Relaxed surfaces of TiSnCs2W2As2O16 (P1)

Miller indices refer to the conventional cell with roughly a = 10.5 Å, b = 5.3 Å, c = 9.1 Å, alpha = 90.0°, beta = 90.0°, gamma = 120.0°. A slab's termination, or an adsorbate's site, needn't be the most stable one. Unless it was free, the lattice is the bulk crystal's, which may come from another functional.

A (001) slab (4 As, 4 Cs, 32 O, 2 Sn, 2 Ti and 4 W atoms), relaxed in r2SCAN with the first 24 atoms held:
48
Lattice="5.2556 0 0 0.0005 9.11 0 0 0 34.528" pbc="T T F"
O 4.66 1.432 13.65
O 1.703 3.253 13.745
O 4.22 4.343 13.726
O 4.286 7.904 13.656
O 1.521 8.903 13.706
O 2.024 6.008 13.76
W 0.005 2.985 14.266
W 2.634 7.626 14.263
O 5.234 2.946 16
O 2.674 7.655 15.998
Cs 2.643 4.554 17.273
Cs 0.019 9.085 17.255
O 2.62 1.455 18.191
O 0.047 6.107 18.203
As 2.671 1.501 19.825
As 5.245 6.057 19.839
O 3.739 0.302 20.43
O 3.253 3.002 20.373
O 3.636 5.878 20.38
O 1.13 1.185 20.499
O 0.924 4.771 20.453
O 0.558 7.541 20.505
Ti 0.034 9.08 21.432
Sn 2.63 4.547 21.513
Cs 2.64 4.562 8.398
O 2.585 1.604 9.082
O 0.036 5.98 9.108
As 2.664 1.528 10.701
As 5.234 6.057 10.741
O 3.719 0.323 11.333
O 3.261 3.007 11.323
O 3.622 5.892 11.292
O 1.142 1.201 11.435
O 0.908 4.778 11.393
O 0.551 7.535 11.402
Ti 0.023 9.097 12.275
Sn 2.623 4.557 12.422
O 4.685 1.417 22.776
O 1.697 3.243 22.823
O 4.214 4.343 22.84
O 4.315 7.889 22.81
O 1.548 8.884 22.815
O 2.019 6.005 22.859
W 0.011 2.992 23.368
W 2.648 7.6 23.361
O 0.017 2.867 25.103
O 2.656 7.715 25.112
Cs 0.023 9.083 25.697

A (001) slab (4 As, 4 Cs, 32 O, 2 Sn, 2 Ti and 4 W atoms), relaxed in r2SCAN with the first 23 atoms held:
48
Lattice="5.2556 0 0 0.0005 9.11 0 0 0 33.2912" pbc="T T F"
Sn 2.622 4.556 12.448
O 4.66 1.432 13.668
O 4.22 4.343 13.744
O 4.286 7.904 13.674
O 1.521 8.903 13.724
O 1.703 3.253 13.762
O 2.024 6.008 13.778
W 0.005 2.985 14.284
W 2.634 7.626 14.281
O 5.234 2.946 16.018
O 2.674 7.655 16.016
Cs 2.643 4.554 17.291
Cs 0.019 9.085 17.273
O 2.62 1.455 18.209
O 0.047 6.107 18.221
As 2.671 1.501 19.843
As 5.245 6.057 19.857
O 3.739 0.302 20.448
O 3.253 3.002 20.391
O 3.636 5.878 20.398
O 1.13 1.185 20.517
O 0.924 4.771 20.47
O 0.558 7.541 20.523
Cs 2.627 4.533 8.623
Cs 0.012 0.011 8.688
O 2.621 1.489 9.103
O 0.016 6.094 9.09
As 2.648 1.494 10.775
As 5.25 6.091 10.759
O 3.224 3.034 11.242
O 3.631 5.851 11.243
O 3.718 0.294 11.306
O 0.963 4.789 11.282
O 0.567 7.567 11.347
O 1.082 1.218 11.355
Ti 0.017 9.1 12.481
Ti 0.031 9.082 21.534
Sn 2.631 4.546 21.581
O 4.659 1.421 22.72
O 4.295 7.891 22.742
O 1.711 3.226 22.834
O 4.248 4.34 22.812
O 1.532 8.902 22.787
O 2.024 6.015 22.856
W 0.013 2.97 23.388
W 2.641 7.623 23.392
O 5.235 2.903 25.095
O 2.683 7.677 25.099

A (10-1) slab (4 As, 4 Cs, 32 O, 2 Sn, 2 Ti and 4 W atoms), relaxed in r2SCAN with the first 20 atoms held:
48
Lattice="5.2556 0 0 -0.0074 12.8703 0 0 0 28.8642" pbc="T T F"
O 3.723 0.961 12.196
As 2.655 2.237 12.614
Ti 0.017 0.018 12.671
O 4.271 11.127 12.762
O 1.114 1.538 12.869
Cs 2.627 6.201 12.96
W 2.618 10.502 12.995
O 1.506 11.799 13.502
O 3.237 2.913 14.061
O 2.658 9.298 14.245
O 4.652 0.13 14.619
O 0.031 6.645 14.715
O 0.909 4.111 15.366
As 5.23 5.455 15.839
O 1.696 1.354 15.971
Sn 2.614 3.204 15.959
O 3.621 4.946 16.096
Cs 0.003 9.424 16.145
W 5.253 0.795 16.151
O 4.212 2.139 16.727
O 4.855 6.271 8.198
O 0.056 0.649 8.502
O 1.687 8.209 8.818
O 0.972 10.853 8.761
As 0.006 12.141 9.348
W 0.13 7.41 9.377
Sn 2.547 9.889 9.52
O 3.654 11.529 9.458
Cs 5.227 3.368 9.681
O 4.174 8.728 9.706
O 0.392 6.504 10.844
O 0.549 12.387 10.968
O 2.605 3.359 11.417
O 2.055 9.69 11.458
O 0.529 6.037 17.349
O 5.221 12.422 17.367
O 2.674 9.423 17.68
O 2.03 3.357 17.909
Ti 0.077 6.418 19.094
O 3.743 7.308 19.124
As 2.668 8.697 19.169
O 1.116 7.888 19.322
O 4.194 4.718 19.387
Cs 2.671 12.37 19.439
W 2.556 4.029 19.506
O 1.388 5.288 20.054
O 2.947 9.663 20.455
O 2.59 2.697 20.6
